Relaxed structures from a DFT study of these cases:
- an O vacancy with 2 N in place of 2 O beside it near the interface of amorphous HfO2 on amorphous In2O3
- an O vacancy near the interface of amorphous HfO2 on amorphous In2O3

They can include metastable forms and reference structures, such as a clean host or a free molecule. Learned potentials proposed many of the starting structures, and made any amorphous part.

A periodic cell (Hf40In52N2O155), relaxed in r2SCAN:
249
Lattice="11 0 0 0 11 0 0 0 26.2338" pbc="T T T"
O 9.525 7.151 0.218
Hf 7.704 8.184 0.176
O 5.895 9.496 0.163
Hf 5.605 5.506 0.333
O 0.022 4.621 0.421
In 1.856 5.736 0.501
O 3.941 6.51 0.534
In 9.842 0.27 0.649
O 1.052 0.84 0.593
O 7.723 0.925 0.753
O 2.714 3.713 1.008
O 2.809 9.651 1.119
In 5.714 0.346 1.367
In 0.757 2.948 1.449
In 4.41 8.343 1.496
O 3.759 1.282 1.585
O 6.513 7.203 1.63
O 8.661 9.355 1.627
O 9.888 2.04 1.919
In 10.71 8.306 1.875
In 7.885 2.881 2.059
O 5.593 4.574 2.094
O 1.471 7.176 2.07
In 2.107 0.132 2.459
O 6.081 1.961 2.682
In 4.184 3.047 2.715
O 0.943 4.693 2.993
O 5.467 9.916 2.986
O 0.189 10.139 3.036
O 8.154 4.692 3.221
O 1.327 1.928 3.319
In 7.435 9.166 3.264
O 4.283 7.317 3.424
In 6.248 6.007 3.498
In 10.103 5.34 3.66
O 9.955 7.44 3.709
In 2.324 6.358 3.772
In 10.25 1.461 3.957
O 8.223 1.999 4.102
O 3.475 4.461 4.188
O 7.051 7.618 4.5
O 2.658 10.5 4.484
In 6.33 0.957 4.629
O 4.333 1.957 4.673
In 1.565 3.536 4.712
In 4.201 8.948 4.826
O 7.838 10.418 4.876
O 10.385 3.426 4.95
In 0.759 9.539 5.012
O 2.2 7.975 5.226
In 8.124 3.718 5.349
O 6.284 5.04 5.446
In 8.841 7.543 5.595
O 10.687 0.432 5.697
O 1.296 5.511 5.662
O 9.191 5.53 5.781
In 4.729 3.663 5.869
In 3.22 0.777 6.136
O 5.097 10.573 6.052
O 6.681 2.423 6.251
O 1.863 2.478 6.481
O 10.312 8.828 6.462
In 8.964 10.528 6.621
O 4.544 7.819 6.654
In 10.749 4.797 6.971
In 2.596 6.686 6.973
O 7.545 7.822 7.226
O 4.062 5.102 7.328
In 5.927 6.255 7.257
O 4.227 2.247 7.519
In 0.319 1.524 7.557
O 1.853 10.771 7.567
O 9.829 3.067 7.778
In 5.734 9.284 7.793
In 6.084 1.419 7.966
O 7.401 10.748 8.054
O 1.4 4.822 8.333
O 10.109 0.014 8.41
O 1.463 7.529 8.486
In 0.351 9.253 8.531
In 2.949 3.527 8.57
O 7.133 5.069 8.684
O 9.795 5.81 8.766
O 4.71 10.833 8.933
O 5.873 7.617 9.111
In 8.135 7.125 9.154
O 1.542 1.997 9.406
In 2.69 0.155 9.527
In 9.032 3.893 9.557
O 9.584 8.694 9.689
O 6.468 2.231 9.839
In 0.635 6.047 9.779
In 8.63 10.728 9.955
In 5.969 4.285 10.244
O 3.898 4.089 10.331
O 1.346 9.838 10.409
O 9.366 1.839 10.603
In 5.532 0.577 10.84
O 6.715 9.877 10.823
O 10.739 4.383 11.029
In 0.407 2.397 11.126
In 5.631 7.931 11.154
O 3.503 7.32 11.266
O 7.877 7.251 11.258
O 3.562 0.795 11.356
O 7.882 4.226 11.362
O 0.525 7.006 11.604
O 5.722 5.821 11.707
In 9.671 8.232 11.818
In 1.985 8.567 11.928
O 9.011 10.264 12.025
In 3.701 5.365 12.075
In 8.084 2.402 12.308
O 2.098 3.915 12.521
O 6.533 1.081 12.581
O 1.043 1.493 12.906
In 3.3 2.126 12.89
In 7.523 5.813 12.857
In 10.906 5.491 13.03
O 4.704 3.617 13.156
O 5.792 8.648 13.161
In 7.171 10.186 13.229
O 0.143 9.04 13.323
O 9.351 6.788 13.457
O 3.131 9.012 13.599
In 10.263 10.957 13.55
N 1.334 4.142 13.769
N 9.379 1.866 13.87
O 3.877 6.072 14.142
O 7.276 3.787 14.188
O 3.672 1.028 14.603
O 6.446 6.255 14.631
Hf 0.218 2.547 14.674
Hf 4.593 8.068 14.736
O 8.775 9.47 14.672
In 2.269 10.456 14.787
Hf 5.348 4.382 14.873
O 0.624 6.476 14.895
O 6.93 0.465 15.164
Hf 10.46 8.122 15.202
O 0.51 0.48 15.259
Hf 7.986 2.317 15.488
Hf 2.342 5.617 15.521
O 9.922 3.87 15.552
O 1.231 8.88 15.742
O 3.451 3.901 15.841
O 6.226 8.588 15.853
O 3.866 9.791 16.107
Hf 4.942 0.683 16.2
O 5.887 2.702 16.209
O 9.138 6.663 16.254
O 3.358 7.203 16.324
O 9.17 0.964 16.539
Hf 7.106 6.946 16.531
Hf 8.078 10.21 16.523
O 0.944 2.454 16.606
O 5.673 5.422 16.795
O 10.059 9.483 16.92
Hf 9.467 4.855 17.209
O 8.105 3.377 17.307
Hf 0.102 0.783 17.441
O 1.721 5.113 17.374
Hf 2.327 8.594 17.392
O 6.259 10.823 17.508
O 3.671 1.238 17.624
Hf 2.583 3.189 17.661
O 7.847 8.473 17.785
O 1.524 10.444 17.938
Hf 6.301 4.036 18.01
O 0.666 7.554 18.106
O 7.676 5.68 18.263
O 4.421 3.529 18.523
O 10.608 4.527 18.774
Hf 9.953 8.689 18.831
O 8.494 10.489 18.799
O 10.078 1.642 19.04
O 1.502 1.737 18.957
Hf 6.589 9.743 19.138
O 3.222 9.111 19.194
O 5.856 7.894 19.345
Hf 2.946 0.22 19.385
Hf 1.206 5.896 19.36
O 3.146 6.35 19.536
O 2.143 3.962 19.632
O 9.07 7.265 19.897
O 4.98 10.776 19.928
Hf 0.239 3.003 20.129
O 6.161 4.503 20.08
Hf 7.167 6.451 20.206
O 10.508 9.982 20.25
Hf 8.95 0.673 20.435
Hf 4.11 3.73 20.51
Hf 4.047 7.724 20.495
O 7.211 1.861 20.581
O 0.509 7.498 20.622
O 3.69 1.773 20.758
O 7.215 10.3 21.049
O 0.298 4.977 21.175
O 1.944 10.814 21.204
O 9.585 2.555 21.349
O 8.448 5.187 21.281
Hf 5.636 0.838 21.549
O 5.496 6.692 21.48
Hf 0.867 9.161 21.726
Hf 7.466 3.544 21.832
Hf 9.912 6.588 21.833
O 1.099 2.535 21.985
O 3.208 4.768 21.973
O 7.814 7.641 21.981
O 2.797 8.123 22.017
O 5.382 2.905 22.149
O 9.331 0.185 22.379
O 10.027 8.583 22.624
O 4.256 0 22.727
Hf 2.462 1.116 22.835
Hf 8.059 9.61 22.873
Hf 1.324 4.494 23.016
O 6.471 4.834 23.184
O 0.674 6.52 23.191
Hf 10.227 1.849 23.303
Hf 6.492 6.854 23.361
O 6.792 0.373 23.508
O 8.204 2.818 23.52
Hf 4.455 4.439 23.607
O 6.16 8.885 23.582
O 0.802 0.662 23.813
O 2.998 2.869 23.817
O 1.176 9.099 23.799
O 9.235 6.328 23.871
O 4.566 6.482 23.928
O 10.755 3.725 24.005
Hf 2.645 7.365 23.977
O 2.507 5.279 24.509
Hf 5.039 10.343 24.523
Hf 10.491 7.926 24.664
O 8.591 9.046 24.776
O 3.128 0.459 24.877
O 3.547 8.955 24.874
O 9.363 1.173 25.039
Hf 7.438 1.825 25.117
In 9.419 4.845 25.37
O 6.899 6.583 25.392
O 4.985 3.923 25.498
O 5.486 1.173 25.58
O 1.315 7.45 25.589
Hf 1.808 10.083 25.59
In 3.539 2.277 25.881
O 7.84 3.664 26.21
O 10.873 9.515 26.222

A periodic cell (Hf40In52N2O155, charge +4), relaxed in HSE06:
249
Lattice="11 0 0 0 11 0 0 0 26.2338" pbc="T T T"
O 7.805 3.689 0.011
O 10.867 9.533 0.019
Hf 7.713 8.164 0.235
Hf 5.667 5.467 0.35
O 9.524 7.204 0.306
O 5.796 9.485 0.297
O 10.981 4.59 0.449
In 1.832 5.676 0.471
O 3.946 6.414 0.496
O 1.019 0.867 0.605
In 9.798 0.256 0.668
O 7.696 0.93 0.773
O 2.681 3.692 1.02
O 2.737 9.698 1.131
In 4.227 8.287 1.286
In 5.684 0.365 1.403
In 0.728 2.917 1.431
O 3.74 1.301 1.616
O 6.55 7.135 1.615
O 8.652 9.399 1.67
O 9.873 2.01 1.949
In 10.75 8.304 1.864
In 7.89 2.872 2.041
O 1.516 7.164 2.023
O 5.566 4.615 2.147
In 2.076 0.168 2.459
O 6.069 2.032 2.66
In 4.176 3.088 2.692
O 0.927 4.714 2.997
O 0.222 10.101 3.051
O 8.172 4.694 3.21
O 5.609 10.207 3.245
O 1.289 1.944 3.333
O 4.29 7.471 3.321
In 7.48 9.264 3.313
In 6.238 6.093 3.462
In 10.1 5.356 3.614
In 2.347 6.391 3.718
O 10.035 7.438 3.734
In 10.236 1.509 3.985
O 8.213 2.012 4.097
O 3.458 4.526 4.17
O 7.123 7.653 4.458
O 2.659 10.53 4.499
In 6.303 0.969 4.551
O 4.298 2.03 4.656
In 1.569 3.571 4.673
In 4.224 9.043 4.753
O 10.386 3.446 4.994
In 0.769 9.531 4.989
O 7.865 10.458 4.953
In 8.065 3.774 5.242
O 2.23 7.991 5.173
O 6.248 5.11 5.406
In 8.882 7.532 5.569
O 10.685 0.436 5.687
O 1.303 5.53 5.659
In 4.711 3.721 5.83
O 9.167 5.521 5.782
In 3.204 0.841 6.09
O 5.103 10.687 6.093
O 6.639 2.492 6.172
O 1.837 2.499 6.439
O 10.323 8.843 6.447
O 4.585 7.882 6.571
In 8.985 10.536 6.635
In 10.752 4.736 6.889
In 2.615 6.727 6.879
In 5.933 6.305 7.193
O 7.561 7.834 7.185
O 4.067 5.169 7.302
In 0.332 1.512 7.499
O 4.198 2.309 7.491
O 1.847 10.784 7.526
In 5.752 9.303 7.722
In 6.045 1.393 7.793
O 9.885 3.062 7.856
O 7.401 10.764 8.054
O 1.371 4.785 8.303
O 10.119 0.022 8.4
O 1.474 7.566 8.376
In 0.355 9.275 8.491
In 2.953 3.565 8.564
O 7.112 5.115 8.646
O 9.766 5.846 8.704
O 4.681 10.821 8.826
In 8.122 7.163 9.104
O 5.896 7.679 9.082
O 1.547 1.967 9.356
In 2.687 0.135 9.455
In 8.964 3.975 9.465
In 0.623 6.098 9.618
O 6.431 2.244 9.66
O 9.568 8.741 9.67
In 8.628 10.696 9.957
In 5.947 4.279 10.156
O 3.904 4.11 10.323
O 1.363 9.834 10.361
In 5.554 0.577 10.609
O 9.285 1.691 10.61
O 6.712 9.907 10.798
In 0.261 2.31 10.929
O 10.675 4.304 10.932
In 5.647 7.922 11.132
O 7.911 7.221 11.209
O 3.608 0.698 11.267
O 7.858 4.145 11.269
O 3.535 7.332 11.282
O 0.508 7.027 11.408
O 5.777 5.813 11.644
In 9.659 8.225 11.77
In 1.976 8.556 11.886
In 3.788 5.416 12.1
O 8.858 10.182 12.163
In 8.033 2.354 12.304
O 6.281 1.191 12.477
O 1.896 4.537 12.566
O 1.525 2.273 12.684
In 10.996 5.412 12.731
In 7.585 5.752 12.756
In 3.832 1.914 12.853
O 5.78 8.632 13.144
O 4.596 3.72 13.168
O 0.119 8.926 13.213
In 6.96 10.29 13.157
N 1.399 3.524 13.366
O 9.467 6.644 13.35
O 3.083 8.996 13.576
N 9.473 1.802 13.728
In 10.046 10.743 13.79
O 7.256 3.603 14.039
O 4.074 6.12 14.236
O 3.804 0.885 14.577
O 0.809 6.119 14.605
O 6.783 6.057 14.631
Hf 0.165 2.516 14.738
Hf 4.566 8.128 14.775
O 0.636 0.497 14.913
Hf 5.447 4.395 14.885
In 2.291 10.371 14.853
Hf 10.553 7.77 14.998
O 9.031 9.244 14.955
O 7.105 0.383 15.059
Hf 8.028 2.319 15.458
O 9.823 3.761 15.557
Hf 2.506 5.669 15.634
O 1.136 8.706 15.728
O 3.488 3.937 15.838
O 6.213 8.455 15.838
O 5.93 2.663 16.144
O 3.873 9.762 16.113
Hf 4.978 0.689 16.249
O 9.318 6.56 16.242
O 9.335 1.037 16.41
O 3.398 7.258 16.402
Hf 7.228 6.925 16.491
O 0.978 2.381 16.59
Hf 8.258 10.235 16.633
O 5.737 5.423 16.749
O 8.068 3.312 17.325
Hf 9.456 4.775 17.272
O 10.234 9.877 17.318
O 1.732 5.112 17.382
O 6.319 10.754 17.415
Hf 2.307 8.62 17.455
Hf 0.103 0.757 17.592
O 3.725 1.28 17.62
Hf 2.585 3.168 17.685
O 8.032 8.467 17.725
O 1.72 10.525 17.816
Hf 6.308 4.054 18.033
O 0.693 7.554 18.149
O 7.729 5.664 18.24
O 4.426 3.561 18.518
O 10.635 4.493 18.784
Hf 10.047 8.655 18.945
O 8.376 10.595 18.855
O 1.519 1.723 18.994
O 10.082 1.637 19.101
O 3.235 9.117 19.223
Hf 6.566 9.768 19.153
Hf 2.979 0.227 19.425
Hf 1.215 5.881 19.399
O 5.897 7.902 19.352
O 2.153 3.951 19.634
O 3.137 6.361 19.557
O 5.012 10.839 19.895
O 9.024 7.285 19.964
O 6.171 4.518 20.07
Hf 0.25 2.995 20.188
Hf 7.168 6.461 20.251
O 10.513 10.015 20.305
Hf 8.918 0.682 20.501
Hf 4.124 3.737 20.525
Hf 4.047 7.721 20.524
O 0.45 7.534 20.606
O 7.211 1.883 20.656
O 3.704 1.777 20.782
O 7.177 10.293 21.098
O 0.304 4.973 21.174
O 1.962 10.804 21.216
O 8.449 5.186 21.316
O 9.601 2.537 21.401
O 5.492 6.703 21.485
Hf 5.644 0.851 21.585
Hf 0.866 9.165 21.776
Hf 7.46 3.564 21.899
Hf 9.899 6.593 21.88
O 1.115 2.528 22.01
O 3.209 4.754 21.978
O 2.779 8.132 22.022
O 7.802 7.62 22.061
O 5.379 2.926 22.169
O 9.302 0.176 22.435
O 10.017 8.575 22.667
O 4.258 10.992 22.746
Hf 2.477 1.125 22.845
Hf 8.044 9.6 22.922
Hf 1.331 4.491 23.021
O 0.715 6.528 23.143
O 6.45 4.857 23.214
Hf 10.229 1.826 23.344
Hf 6.424 6.881 23.396
O 6.772 0.397 23.55
O 8.219 2.854 23.582
Hf 4.436 4.44 23.631
O 6.143 8.909 23.642
O 0.817 0.635 23.828
O 3 2.869 23.834
O 1.163 9.086 23.841
O 9.315 6.298 23.945
O 4.512 6.493 23.909
O 10.785 3.696 24.025
Hf 2.603 7.361 23.997
O 2.493 5.265 24.517
Hf 5.008 10.354 24.555
Hf 10.469 7.922 24.712
O 8.571 9.038 24.821
O 3.129 0.484 24.885
O 3.508 8.956 24.951
O 9.35 1.181 25.078
Hf 7.416 1.81 25.133
In 9.421 4.751 25.343
O 6.887 6.607 25.393
O 4.99 3.902 25.514
O 5.47 1.154 25.621
O 1.264 7.38 25.597
Hf 1.76 10.155 25.571
In 3.547 2.287 25.893

A periodic cell (Hf40In52N2O155, charge +3, net moment 1 μB), relaxed in HSE06:
249
Lattice="11 0 0 0 11 0 0 0 26.2338" pbc="T T T"
O 10.867 9.495 0.019
Hf 7.726 8.12 0.24
Hf 5.613 5.473 0.346
O 9.53 7.161 0.298
O 5.795 9.454 0.29
O 10.991 4.556 0.434
In 1.821 5.657 0.523
O 3.909 6.422 0.513
O 1.028 0.84 0.596
In 9.815 0.232 0.657
O 7.715 0.88 0.76
O 2.7 3.665 1.016
O 2.743 9.684 1.12
In 4.234 8.282 1.336
In 5.706 0.344 1.399
In 0.746 2.894 1.433
O 3.763 1.279 1.614
O 6.534 7.114 1.605
O 8.664 9.358 1.667
O 9.886 1.982 1.938
In 10.768 8.299 1.88
In 7.911 2.858 2.043
O 5.577 4.608 2.136
O 1.536 7.17 2.051
In 2.092 0.153 2.457
O 6.092 2.018 2.641
In 4.197 3.075 2.698
O 0.964 4.709 2.962
O 0.248 10.091 3.069
O 8.199 4.686 3.204
O 1.317 1.94 3.325
O 4.304 7.489 3.346
In 7.503 9.274 3.324
O 5.637 10.21 3.25
In 6.336 6.05 3.456
In 10.139 5.333 3.626
O 10.052 7.413 3.715
In 2.377 6.413 3.756
In 10.258 1.504 3.98
O 8.23 2.013 4.095
O 3.484 4.525 4.173
O 7.166 7.643 4.443
O 2.699 10.554 4.498
In 6.335 0.979 4.574
O 4.358 2.046 4.659
In 1.579 3.589 4.672
In 4.259 9.054 4.792
O 10.401 3.455 4.937
In 0.823 9.575 5.029
O 7.904 10.463 4.957
O 2.275 8.021 5.218
In 8.14 3.759 5.287
O 6.325 5.11 5.414
O 1.323 5.573 5.62
In 8.939 7.546 5.553
O 10.715 0.457 5.687
In 4.764 3.749 5.83
O 9.223 5.534 5.787
In 3.24 0.872 6.098
O 5.122 10.702 6.112
O 6.694 2.492 6.202
O 1.868 2.52 6.422
O 10.377 8.859 6.455
O 4.646 7.924 6.601
In 9.022 10.536 6.65
In 2.656 6.738 6.923
In 10.808 4.871 6.965
In 6.022 6.355 7.195
O 7.66 7.837 7.174
O 4.165 5.217 7.284
In 0.355 1.572 7.505
O 4.238 2.34 7.48
O 1.887 10.854 7.54
O 9.929 3.147 7.811
In 5.761 9.361 7.781
In 6.083 1.444 7.862
O 7.426 10.792 8.051
O 1.533 4.914 8.218
O 10.148 0.085 8.382
O 1.581 7.648 8.441
In 0.373 9.308 8.546
In 3.03 3.611 8.582
O 7.248 5.157 8.675
O 9.958 5.916 8.776
O 4.724 10.911 8.905
In 8.259 7.208 9.105
O 6.009 7.703 9.059
O 1.568 2.078 9.374
In 2.719 0.25 9.461
In 9.02 4.022 9.473
O 6.541 2.266 9.71
In 0.914 6.104 9.748
O 9.553 8.854 9.654
In 8.632 10.803 9.951
In 6.058 4.338 10.192
O 4.069 4.085 10.268
O 1.362 9.995 10.375
O 9.369 1.764 10.631
In 5.54 0.702 10.751
O 6.682 9.972 10.818
O 10.515 4.28 10.949
In 0.357 2.408 11.018
In 5.705 8.011 11.103
O 7.963 7.312 11.232
O 3.637 7.535 11.169
O 3.567 0.886 11.304
O 7.871 4.222 11.351
O 0.432 7.341 11.361
O 1.845 5.134 11.484
O 5.788 5.894 11.664
In 9.675 8.365 11.821
In 2.047 8.662 11.797
In 3.762 5.528 11.98
O 8.92 10.318 12.089
In 8.117 2.41 12.318
O 6.475 1.18 12.519
In 0.086 5.515 12.514
In 7.639 5.879 12.756
In 3.368 2.1 12.918
O 1.25 2.391 12.917
O 4.431 3.784 13.154
O 5.78 8.654 13.161
In 7.033 10.264 13.161
O 9.586 6.718 13.402
O 0.082 9.094 13.392
O 3.061 9.063 13.539
In 10.034 10.872 13.784
N 9.451 1.871 13.855
O 7.192 3.514 14.109
O 3.973 6.181 14.212
N 0.849 4.926 14.439
O 3.651 0.956 14.584
O 6.736 6.02 14.601
Hf 0.186 2.647 14.699
Hf 4.524 8.168 14.73
O 8.728 9.333 14.683
Hf 5.446 4.316 14.819
In 2.191 10.364 14.844
O 6.941 0.385 15.117
O 0.549 0.547 15.144
O 0.67 6.069 15.117
Hf 10.355 8.029 15.165
Hf 7.999 2.275 15.543
O 9.729 3.722 15.66
O 1.219 8.582 15.678
Hf 2.639 5.603 15.756
O 6.215 8.476 15.8
O 3.495 3.828 15.854
O 3.839 9.778 16.058
Hf 4.916 0.66 16.196
O 5.894 2.643 16.205
O 9.173 6.566 16.27
O 9.192 0.843 16.486
Hf 7.101 6.86 16.483
O 3.498 7.256 16.493
Hf 8.035 10.114 16.52
O 0.912 2.459 16.608
O 5.652 5.349 16.705
O 10.034 9.341 16.857
Hf 9.377 4.774 17.32
Hf 0.091 0.782 17.448
O 8.037 3.255 17.424
O 1.87 5.078 17.5
Hf 2.248 8.532 17.453
O 6.23 10.738 17.469
O 3.663 1.189 17.632
Hf 2.572 3.099 17.731
O 7.808 8.393 17.76
O 1.525 10.418 17.81
Hf 6.244 3.994 18.015
O 7.617 5.626 18.242
O 0.651 7.486 18.177
O 4.397 3.472 18.554
O 10.638 4.461 18.769
Hf 9.892 8.611 18.817
O 8.477 10.41 18.769
O 1.486 1.665 18.947
O 10.072 1.57 19.039
Hf 6.56 9.685 19.138
O 3.147 9.064 19.227
Hf 2.935 0.155 19.419
Hf 1.215 5.827 19.449
O 5.836 7.854 19.387
O 3.139 6.293 19.634
O 2.133 3.863 19.692
O 9.032 7.201 19.904
O 4.964 10.704 19.935
O 6.137 4.457 20.084
Hf 0.226 2.932 20.169
O 10.495 9.891 20.22
Hf 7.135 6.4 20.253
Hf 8.934 0.591 20.44
Hf 4.031 7.694 20.549
O 7.205 1.79 20.616
Hf 4.107 3.666 20.554
O 0.485 7.405 20.686
O 3.682 1.693 20.774
O 7.216 10.228 21.042
O 0.274 4.883 21.198
O 1.917 10.755 21.212
O 8.43 5.118 21.288
O 9.585 2.453 21.357
O 5.473 6.655 21.509
Hf 5.637 0.766 21.57
Hf 0.837 9.091 21.749
Hf 7.443 3.484 21.86
Hf 9.894 6.517 21.874
O 1.086 2.449 22.008
O 3.199 4.695 22.002
O 7.801 7.557 22.025
O 2.769 8.085 22.056
O 5.371 2.838 22.159
O 9.334 0.093 22.374
O 10.007 8.504 22.65
O 4.247 10.93 22.744
Hf 2.471 1.062 22.844
Hf 8.047 9.54 22.9
Hf 1.324 4.42 23.043
O 6.443 4.786 23.192
O 0.677 6.436 23.199
Hf 10.226 1.754 23.31
Hf 6.447 6.811 23.399
O 6.777 0.317 23.507
O 8.213 2.766 23.535
Hf 4.432 4.39 23.647
O 6.143 8.842 23.619
O 0.819 0.575 23.842
O 2.986 2.815 23.835
O 1.14 9.021 23.833
O 9.268 6.242 23.929
O 10.767 3.617 24.024
O 4.534 6.432 23.956
Hf 2.601 7.305 24.015
O 2.498 5.211 24.527
Hf 5.013 10.293 24.55
Hf 10.469 7.859 24.706
O 8.567 8.975 24.799
O 3.139 0.438 24.886
O 3.501 8.914 24.934
O 9.348 1.089 25.037
Hf 7.431 1.756 25.122
In 9.43 4.702 25.334
O 6.892 6.555 25.402
O 4.992 3.865 25.528
O 5.488 1.106 25.595
O 1.266 7.342 25.612
Hf 1.757 10.111 25.555
In 3.55 2.24 25.897
O 7.854 3.597 26.217

A periodic cell (Hf40In52N2O155, charge +2), relaxed in HSE06:
249
Lattice="11 0 0 0 11 0 0 0 26.2338" pbc="T T T"
O 10.872 9.527 0.014
Hf 7.715 8.161 0.213
Hf 5.626 5.496 0.333
O 9.522 7.194 0.284
O 5.804 9.491 0.281
O 10.995 4.578 0.424
In 1.827 5.682 0.462
O 3.921 6.451 0.496
O 1.022 0.864 0.613
In 9.819 0.265 0.654
O 7.715 0.921 0.761
O 2.686 3.694 1.014
O 2.749 9.691 1.127
In 4.262 8.304 1.337
In 5.698 0.374 1.396
In 0.734 2.926 1.455
O 3.745 1.3 1.612
O 6.524 7.153 1.609
O 8.65 9.377 1.662
In 10.733 8.294 1.868
O 9.877 2.007 1.961
In 7.898 2.871 2.044
O 1.491 7.144 2.035
O 5.551 4.627 2.126
In 2.078 0.157 2.465
O 6.074 2.037 2.659
In 4.178 3.083 2.7
O 0.915 4.694 3.003
O 0.227 10.085 3.052
O 8.164 4.691 3.22
O 5.614 10.207 3.223
O 1.292 1.934 3.346
O 4.274 7.476 3.346
In 7.476 9.255 3.308
In 6.283 6.06 3.461
In 10.1 5.345 3.666
In 2.338 6.384 3.737
O 10.006 7.428 3.733
In 10.229 1.509 4.007
O 8.201 2.014 4.108
O 3.445 4.508 4.173
O 7.112 7.647 4.457
O 2.648 10.524 4.517
In 6.299 0.953 4.579
O 4.307 2.014 4.664
In 1.554 3.563 4.702
In 4.208 9.021 4.81
O 7.882 10.453 4.937
O 10.368 3.448 4.984
In 0.76 9.533 5.003
O 2.21 7.975 5.203
In 8.065 3.757 5.291
O 6.253 5.095 5.414
In 8.863 7.537 5.59
O 10.691 0.442 5.709
O 1.27 5.523 5.662
In 4.719 3.708 5.841
O 9.167 5.524 5.794
In 3.207 0.83 6.127
O 5.076 10.643 6.098
O 6.642 2.46 6.211
O 10.32 8.841 6.444
O 1.833 2.489 6.462
O 4.559 7.882 6.619
In 8.989 10.533 6.644
In 2.577 6.705 6.931
In 10.735 4.766 6.952
In 5.908 6.308 7.235
O 7.567 7.827 7.213
O 4.043 5.158 7.276
O 4.206 2.311 7.495
In 0.338 1.514 7.574
O 1.859 10.812 7.59
O 9.878 3.053 7.827
In 5.735 9.327 7.803
In 6.05 1.426 7.901
O 7.404 10.786 8.023
O 1.387 4.828 8.319
O 10.115 0.003 8.423
O 1.434 7.528 8.434
In 2.944 3.565 8.564
O 7.089 5.124 8.636
In 0.373 9.268 8.554
O 9.778 5.78 8.761
O 4.703 10.877 8.902
In 8.134 7.112 9.125
O 5.857 7.658 9.076
O 1.549 2.015 9.414
In 2.709 0.191 9.535
In 9.09 3.865 9.584
In 0.615 6.054 9.742
O 9.607 8.682 9.677
O 6.45 2.242 9.757
In 8.629 10.701 9.96
In 5.984 4.287 10.19
O 3.922 4.143 10.277
O 1.418 9.82 10.382
O 9.393 1.824 10.615
O 6.724 9.889 10.686
In 5.57 0.591 10.799
O 10.768 4.371 11.007
In 0.423 2.4 11.142
In 5.656 7.929 11.128
O 7.884 7.247 11.209
O 3.616 0.871 11.307
O 7.887 4.189 11.305
O 3.526 7.317 11.282
O 5.754 5.817 11.65
O 0.535 7.005 11.553
In 9.663 8.218 11.812
In 1.994 8.55 11.923
O 8.984 10.229 12.026
In 3.749 5.362 12.069
In 8.104 2.403 12.328
O 6.587 1.046 12.52
O 2.129 3.928 12.514
In 7.538 5.788 12.802
O 1.089 1.511 12.881
In 3.325 2.134 12.889
In 10.956 5.513 13.017
O 4.722 3.629 13.12
O 5.795 8.679 13.106
O 0.133 9.02 13.294
In 7.175 10.192 13.281
O 9.359 6.732 13.384
O 3.122 9.061 13.563
In 10.242 10.92 13.57
N 1.353 4.149 13.728
N 9.418 1.84 13.845
O 7.297 3.717 14.121
O 3.908 6.09 14.123
O 3.697 1.036 14.585
O 6.527 6.183 14.591
Hf 0.245 2.54 14.652
Hf 4.569 8.105 14.711
O 8.806 9.462 14.675
In 2.291 10.477 14.796
Hf 5.386 4.368 14.852
O 0.65 6.485 14.868
O 6.962 0.454 15.146
O 0.528 0.479 15.228
Hf 10.488 8.122 15.217
Hf 8.03 2.321 15.486
O 9.903 3.819 15.547
Hf 2.373 5.62 15.504
O 1.246 8.897 15.731
O 3.479 3.91 15.816
O 6.233 8.557 15.78
O 3.894 9.799 16.066
Hf 4.964 0.688 16.194
O 5.923 2.702 16.185
O 9.164 6.649 16.235
O 3.359 7.229 16.288
O 9.197 0.955 16.535
Hf 7.126 6.937 16.49
Hf 8.103 10.207 16.534
O 0.974 2.45 16.577
O 5.696 5.418 16.755
O 10.066 9.459 16.933
Hf 9.473 4.844 17.199
O 8.109 3.375 17.304
Hf 0.127 0.795 17.438
O 1.746 5.114 17.352
Hf 2.324 8.591 17.396
O 6.28 10.813 17.489
O 3.688 1.234 17.608
Hf 2.603 3.195 17.645
O 7.825 8.469 17.755
O 1.537 10.444 17.932
Hf 6.311 4.047 17.996
O 0.674 7.55 18.093
O 7.681 5.684 18.244
O 4.436 3.525 18.515
O 10.625 4.516 18.75
O 8.504 10.466 18.809
O 1.521 1.746 18.933
Hf 9.965 8.681 18.856
O 10.101 1.618 19.046
Hf 6.594 9.742 19.136
O 3.245 9.123 19.174
Hf 1.21 5.89 19.346
Hf 2.958 0.223 19.382
O 5.861 7.905 19.372
O 3.133 6.382 19.52
O 2.157 3.964 19.617
O 9.039 7.284 19.914
O 4.997 10.789 19.923
Hf 0.25 2.996 20.122
O 6.171 4.499 20.069
Hf 7.161 6.447 20.212
O 10.511 9.98 20.268
Hf 8.963 0.657 20.448
Hf 4.123 3.72 20.502
Hf 4.04 7.736 20.495
O 7.227 1.854 20.617
O 0.474 7.507 20.596
O 3.698 1.763 20.767
O 7.218 10.293 21.061
O 0.297 4.968 21.154
O 1.952 10.801 21.205
O 8.446 5.187 21.292
O 9.61 2.525 21.355
Hf 5.648 0.833 21.549
O 5.482 6.69 21.474
Hf 0.86 9.152 21.735
Hf 9.91 6.586 21.84
Hf 7.461 3.549 21.85
O 1.113 2.524 21.977
O 3.215 4.75 21.964
O 7.806 7.623 22.026
O 2.783 8.134 22.015
O 5.388 2.908 22.144
O 9.329 0.167 22.397
O 10.02 8.565 22.643
O 4.269 0.005 22.746
Hf 2.478 1.121 22.819
Hf 8.054 9.597 22.893
Hf 1.332 4.488 22.985
O 0.71 6.522 23.136
O 6.457 4.841 23.195
Hf 10.238 1.825 23.302
Hf 6.434 6.867 23.361
O 6.793 0.372 23.538
O 8.22 2.829 23.539
Hf 4.442 4.432 23.609
O 6.149 8.897 23.622
O 0.826 0.646 23.82
O 3.011 2.861 23.818
O 1.157 9.085 23.822
O 9.309 6.295 23.921
O 4.523 6.482 23.914
O 10.782 3.696 23.993
Hf 2.608 7.359 23.977
O 2.492 5.262 24.496
Hf 5.019 10.351 24.542
Hf 10.473 7.916 24.686
O 8.578 9.033 24.8
O 3.134 0.48 24.889
O 3.51 8.96 24.92
O 9.368 1.173 25.052
Hf 7.439 1.8 25.112
In 9.433 4.748 25.323
O 6.88 6.604 25.382
O 4.983 3.914 25.506
O 5.485 1.159 25.607
O 1.27 7.386 25.584
Hf 1.771 10.139 25.559
In 3.549 2.286 25.885
O 7.841 3.658 26.226
